Relaxed surfaces of ScZr3N4 (Cmmm)

Miller indices refer to the conventional cell with roughly a = 9.1 Å, b = 6.5 Å, c = 3.2 Å. A slab's termination, or an adsorbate's site, needn't be the most stable one. Unless it was free, the lattice is the bulk crystal's, which may come from another functional.

A (100) slab (12 N, 3 Sc and 9 Zr atoms), relaxed in r2SCAN with the first 8 atoms held:
24
Lattice="3.2274 0 0 0 6.4542 0 0 0 26.4196" pbc="T T F"
Sc 0 0 12.061
N 1.614 1.601 12.061
Zr 0 3.227 12.061
N 1.614 4.853 12.061
N 0 0 14.325
Zr 1.614 1.614 14.342
Zr 1.614 4.841 14.342
N 0 3.227 14.358
N 1.614 1.588 7.493
N 1.614 4.866 7.493
Zr 0 0 7.601
Sc 0 3.227 7.574
N 0 0 9.741
N 0 3.227 9.73
Zr 1.614 1.65 9.811
Zr 1.614 4.804 9.811
Zr 0 0 16.608
N 1.614 1.647 16.634
Sc 0 3.227 16.593
N 1.614 4.808 16.634
Zr 1.614 1.601 18.774
Zr 1.614 4.853 18.774
N 0 3.227 18.902
N 0 0 18.97

A (021) slab (20 N, 5 Sc and 15 Zr atoms), relaxed in r2SCAN:
40
Lattice="6.4525 0 0 0.004 6.4525 0 0 0 24.1452" pbc="T T F"
N 0.001 0.001 7.468
N 3.217 0.002 7.475
N 0.004 3.217 7.475
N 3.212 3.21 7.514
Zr 1.612 1.611 7.612
Zr 4.846 1.598 7.621
Zr 1.601 4.845 7.621
Sc 4.834 4.831 7.585
N 1.622 1.621 9.763
N 4.818 1.632 9.786
Sc 3.235 3.233 9.815
Zr 6.439 3.237 9.799
N 1.635 4.817 9.786
N 4.822 4.819 9.761
Zr 3.241 6.437 9.799
Zr 6.443 6.439 9.803
N 3.212 3.21 12.049
N 0.015 0.015 12.096
N 3.209 0.016 12.073
Sc 1.614 1.613 12.073
Zr 4.84 1.613 12.073
N 0.018 3.209 12.073
Zr 1.616 4.839 12.073
Zr 4.842 4.839 12.073
Zr 3.241 3.239 14.342
Zr 6.443 3.241 14.346
Zr 3.245 6.441 14.346
Sc 6.449 6.445 14.331
N 1.605 1.604 14.382
N 4.862 1.594 14.36
N 1.597 4.861 14.36
N 4.861 4.858 14.384
Zr 1.615 1.614 16.533
Zr 4.833 1.627 16.524
Zr 1.63 4.832 16.524
N 0.015 0.015 16.631
Sc 4.849 4.846 16.56
N 3.223 0.008 16.67
N 0.01 3.223 16.67
N 3.226 3.224 16.677
